Relaxed structures from a DFT study of MeOH adsorbed on hydroxylated monoclinic HfO2(001), with 7.6 bridging OH per nm²

They can include metastable forms and reference structures, such as a clean host or a free molecule. Learned potentials proposed many of the starting structures, and made any amorphous part.

A slab (CH20Hf32O73), relaxed in r2SCAN+rVV10 with the first 36 atoms held:
126
Lattice="10.179 0 0 0 10.3684 0 0 0 28" pbc="T T F"
H 3.292 1.962 5
H 8.381 1.962 5.001
H 3.289 7.146 5
H 8.379 7.145 5
O 3.831 1.323 5.473
O 8.92 1.323 5.473
O 3.829 6.508 5.472
O 8.919 6.507 5.472
H 0.565 0.193 5.641
H 5.654 0.192 5.641
H 0.564 5.377 5.64
H 5.653 5.374 5.643
O 4.339 3.885 5.775
O 9.429 3.885 5.775
O 4.34 9.069 5.774
O 9.429 9.069 5.774
O 1.188 0.791 6.1
O 6.277 0.791 6.099
O 1.187 5.975 6.099
O 6.276 5.973 6.1
Hf 2.993 4.966 6.691
Hf 8.083 4.966 6.691
Hf 2.994 10.15 6.691
Hf 8.083 10.15 6.691
Hf 5.069 2.405 6.925
Hf 10.159 2.406 6.925
Hf 5.069 7.59 6.924
Hf 10.158 7.59 6.924
O 1.733 3.438 7.218
O 6.823 3.437 7.218
O 1.733 8.621 7.218
O 6.823 8.621 7.218
O 3.591 1.225 8.029
O 8.681 1.225 8.029
O 3.591 6.409 8.028
O 8.681 6.409 8.028
O 4.035 3.887 8.309
O 9.123 3.886 8.309
O 4.037 9.072 8.313
O 9.121 9.071 8.316
O 0.814 1.644 8.834
O 5.905 1.641 8.838
O 0.815 6.829 8.83
O 5.904 6.828 8.834
Hf 2.465 2.769 9.2
Hf 7.553 2.773 9.203
Hf 2.463 7.955 9.2
Hf 7.548 7.96 9.207
Hf 4.707 0.214 9.663
Hf 9.789 0.218 9.655
Hf 4.699 5.401 9.651
Hf 9.786 5.404 9.651
O 1.297 4.26 9.935
O 6.383 4.256 9.947
O 1.303 9.449 9.937
O 6.391 9.443 9.963
O 3.133 1.324 10.603
O 8.218 1.328 10.605
O 3.132 6.511 10.589
O 8.214 6.515 10.6
O 3.619 3.835 10.868
O 8.707 3.842 10.869
O 3.628 9.022 10.88
O 8.714 9.029 10.892
O 0.365 0.902 11.525
O 5.454 0.899 11.55
O 0.359 6.091 11.518
O 5.452 6.089 11.529
Hf 7.143 4.948 11.818
Hf 2.053 4.954 11.8
Hf 2.05 10.123 11.816
Hf 7.163 10.139 11.85
Hf 4.274 2.392 12.269
Hf 9.369 2.392 12.267
Hf 4.309 7.591 12.27
Hf 9.368 7.581 12.277
O 0.849 3.523 12.613
O 5.927 3.512 12.627
O 0.882 8.654 12.59
O 5.976 8.687 12.634
O 2.686 1.278 13.182
O 7.797 1.294 13.194
O 2.739 6.458 13.154
O 7.791 6.468 13.176
O 3.162 3.949 13.421
O 8.246 3.948 13.423
O 3.181 9.133 13.443
O 8.289 9.149 13.493
O 10.089 1.763 14.22
O 10.114 6.879 14.229
O 4.936 1.778 14.285
O 5.013 6.945 14.274
Hf 1.667 2.779 14.508
Hf 6.735 2.753 14.534
Hf 1.692 7.89 14.498
Hf 6.776 7.969 14.56
Hf 3.696 0.217 14.806
Hf 3.771 5.387 14.774
Hf 8.83 5.381 14.781
Hf 8.841 0.268 14.894
O 0.463 9.446 15.25
O 0.483 4.386 15.343
O 5.527 9.595 15.32
O 5.587 4.409 15.356
O 7.32 1.242 15.702
O 2.297 1.282 15.747
O 2.417 6.444 15.707
O 7.508 6.478 15.724
H 6.155 10.27 15.68
H 1.111 5.007 15.769
H 6.213 5.027 15.788
H 1.065 9.944 15.823
O 2.939 3.824 15.97
O 8.037 3.791 15.97
O 2.877 9.022 16.007
O 7.982 9.047 16.062
H 8.62 3.15 16.392
H 3.489 3.175 16.415
H 8.537 8.359 16.44
H 3.433 8.377 16.452
H 0.673 1.234 16.697
O 9.876 1.16 16.821
C 9.57 0.652 18.13
H 8.487 0.582 18.187
H 10.011 10.031 18.271
H 9.945 1.339 18.889

A slab (CH20Hf32O73), relaxed in r2SCAN+rVV10 with the first 36 atoms held:
126
Lattice="10.179 0 0 0 10.3684 0 0 0 28" pbc="T T F"
H 3.292 1.962 5
H 8.381 1.962 5.001
H 3.289 7.146 5
H 8.379 7.145 5
O 3.831 1.323 5.473
O 8.92 1.323 5.473
O 3.829 6.508 5.472
O 8.919 6.507 5.472
H 0.565 0.193 5.641
H 5.654 0.192 5.641
H 0.564 5.377 5.64
H 5.653 5.374 5.643
O 4.339 3.885 5.775
O 9.429 3.885 5.775
O 4.34 9.069 5.774
O 9.429 9.069 5.774
O 1.188 0.791 6.1
O 6.277 0.791 6.099
O 1.187 5.975 6.099
O 6.276 5.973 6.1
Hf 2.993 4.966 6.691
Hf 8.083 4.966 6.691
Hf 2.994 10.15 6.691
Hf 8.083 10.15 6.691
Hf 5.069 2.405 6.925
Hf 10.159 2.406 6.925
Hf 5.069 7.59 6.924
Hf 10.158 7.59 6.924
O 1.733 3.438 7.218
O 6.823 3.437 7.218
O 1.733 8.621 7.218
O 6.823 8.621 7.218
O 3.591 1.225 8.029
O 8.681 1.225 8.029
O 3.591 6.409 8.028
O 8.681 6.409 8.028
O 4.031 3.886 8.317
O 9.126 3.888 8.314
O 4.033 9.07 8.309
O 9.124 9.071 8.309
O 0.815 1.644 8.834
O 5.905 1.645 8.83
O 0.816 6.826 8.838
O 5.903 6.828 8.834
Hf 2.459 2.776 9.208
Hf 7.553 2.771 9.2
Hf 2.463 7.957 9.202
Hf 7.554 7.953 9.199
Hf 4.696 0.22 9.652
Hf 9.788 0.217 9.651
Hf 4.7 5.402 9.655
Hf 9.797 5.399 9.662
O 6.392 4.264 9.937
O 1.293 9.44 9.947
O 6.386 9.444 9.935
O 1.302 4.259 9.963
O 3.124 1.331 10.6
O 8.222 1.327 10.59
O 3.128 6.512 10.604
O 8.223 6.508 10.602
O 3.624 3.845 10.893
O 8.717 3.838 10.88
O 3.618 9.026 10.868
O 8.708 9.019 10.868
O 0.362 0.905 11.529
O 5.449 0.907 11.518
O 0.364 6.083 11.55
O 5.455 6.086 11.525
Hf 7.139 4.939 11.816
Hf 2.073 4.955 11.85
Hf 2.054 10.132 11.818
Hf 7.143 10.138 11.8
Hf 4.279 2.397 12.277
Hf 9.398 2.407 12.27
Hf 4.279 7.576 12.267
Hf 9.364 7.576 12.269
O 0.886 3.502 12.634
O 5.972 3.47 12.591
O 0.837 8.696 12.627
O 5.939 8.707 12.613
O 2.702 1.284 13.176
O 7.828 1.274 13.154
O 2.708 6.479 13.193
O 7.776 6.462 13.181
O 8.271 3.949 13.443
O 3.157 9.132 13.423
O 8.252 9.134 13.421
O 3.2 3.965 13.493
O 5.024 1.696 14.231
O 4.999 6.946 14.22
O 10.103 1.761 14.275
O 10.026 6.963 14.285
Hf 6.782 2.706 14.498
Hf 1.646 7.937 14.534
Hf 6.756 7.963 14.508
Hf 1.686 2.784 14.561
Hf 3.741 0.197 14.781
Hf 8.86 0.203 14.774
Hf 8.786 5.402 14.806
Hf 3.751 5.452 14.894
O 5.553 4.264 15.25
O 0.438 4.411 15.32
O 5.573 9.57 15.343
O 0.497 9.593 15.356
O 2.418 1.294 15.724
O 7.506 1.26 15.707
H 1.066 5.086 15.681
O 2.23 6.426 15.702
O 7.386 6.465 15.746
H 6.157 4.768 15.817
H 1.123 10.211 15.788
H 6.201 10.191 15.768
O 7.968 3.837 16.006
O 2.948 8.975 15.97
O 8.029 9.008 15.969
O 2.893 3.862 16.062
H 3.449 3.173 16.438
H 3.53 8.334 16.392
H 8.58 8.36 16.413
H 8.524 3.192 16.45
H 5.758 6.421 16.706
O 4.782 6.348 16.823
C 4.465 5.853 18.134
H 3.381 5.786 18.183
H 4.901 4.864 18.288
H 4.835 6.546 18.89

A slab (CH20Hf32O73), relaxed in r2SCAN+rVV10 with the first 36 atoms held:
126
Lattice="10.179 0 0 0 10.3684 0 0 0 28" pbc="T T F"
H 3.292 1.962 5
H 8.381 1.962 5.001
H 3.289 7.146 5
H 8.379 7.145 5
O 3.831 1.323 5.473
O 8.92 1.323 5.473
O 3.829 6.508 5.472
O 8.919 6.507 5.472
H 0.565 0.193 5.641
H 5.654 0.192 5.641
H 0.564 5.377 5.64
H 5.653 5.374 5.643
O 4.339 3.885 5.775
O 9.429 3.885 5.775
O 4.34 9.069 5.774
O 9.429 9.069 5.774
O 1.188 0.791 6.1
O 6.277 0.791 6.099
O 1.187 5.975 6.099
O 6.276 5.973 6.1
Hf 2.993 4.966 6.691
Hf 8.083 4.966 6.691
Hf 2.994 10.15 6.691
Hf 8.083 10.15 6.691
Hf 5.069 2.405 6.925
Hf 10.159 2.406 6.925
Hf 5.069 7.59 6.924
Hf 10.158 7.59 6.924
O 1.733 3.438 7.218
O 6.823 3.437 7.218
O 1.733 8.621 7.218
O 6.823 8.621 7.218
O 3.591 1.225 8.029
O 8.681 1.225 8.029
O 3.591 6.409 8.028
O 8.681 6.409 8.028
O 4.037 3.888 8.314
O 9.121 3.886 8.317
O 4.035 9.071 8.308
O 9.123 9.07 8.309
O 0.815 1.645 8.831
O 5.905 1.643 8.834
O 0.814 6.828 8.834
O 5.905 6.826 8.838
Hf 2.463 2.771 9.2
Hf 7.548 2.775 9.207
Hf 2.465 7.952 9.199
Hf 7.553 7.957 9.203
Hf 4.699 0.216 9.651
Hf 9.786 0.22 9.651
Hf 4.708 5.399 9.662
Hf 9.79 5.402 9.655
O 1.303 4.264 9.937
O 1.297 9.444 9.934
O 6.383 9.44 9.947
O 6.391 4.258 9.963
O 3.132 1.327 10.59
O 8.214 1.33 10.6
O 3.133 6.508 10.603
O 8.218 6.512 10.604
O 3.628 3.838 10.88
O 8.714 3.845 10.893
O 3.619 9.019 10.868
O 8.707 9.025 10.868
O 0.359 0.906 11.518
O 5.452 0.905 11.529
O 0.365 6.086 11.526
O 5.454 6.083 11.55
Hf 2.05 4.939 11.816
Hf 7.163 4.955 11.849
Hf 2.053 10.138 11.8
Hf 7.143 10.132 11.818
Hf 4.309 2.406 12.27
Hf 9.368 2.396 12.277
Hf 4.275 7.576 12.269
Hf 9.369 7.576 12.267
O 0.883 3.469 12.59
O 5.976 3.502 12.634
O 0.85 8.706 12.613
O 5.927 8.696 12.627
O 2.739 1.273 13.154
O 7.791 1.284 13.176
O 2.686 6.462 13.181
O 7.798 6.478 13.193
O 3.182 3.949 13.443
O 3.162 9.133 13.421
O 8.246 9.132 13.423
O 8.289 3.964 13.493
O 10.114 1.695 14.23
O 10.088 6.947 14.221
O 5.014 1.761 14.274
O 4.937 6.962 14.285
Hf 1.693 2.705 14.498
Hf 6.736 7.937 14.534
Hf 1.667 7.963 14.508
Hf 6.776 2.784 14.56
Hf 3.771 0.202 14.774
Hf 8.831 0.196 14.781
Hf 3.696 5.401 14.806
Hf 8.841 5.451 14.894
O 0.464 4.262 15.249
O 5.527 4.411 15.32
O 0.484 9.57 15.343
O 5.588 9.592 15.356
O 2.417 1.26 15.707
O 7.508 1.294 15.724
H 6.156 5.086 15.68
O 7.32 6.425 15.701
O 2.297 6.465 15.746
H 1.065 4.761 15.821
H 1.112 10.191 15.769
H 6.213 10.211 15.788
O 2.878 3.837 16.006
O 2.94 9.008 15.97
O 8.038 8.974 15.97
O 7.983 3.861 16.062
H 8.538 3.173 16.439
H 8.62 8.333 16.393
H 3.491 8.359 16.414
H 3.434 3.192 16.451
H 0.671 6.417 16.698
O 9.875 6.341 16.823
C 9.571 5.829 18.131
H 8.488 5.751 18.186
H 10.018 4.842 18.271
H 9.941 6.517 18.891
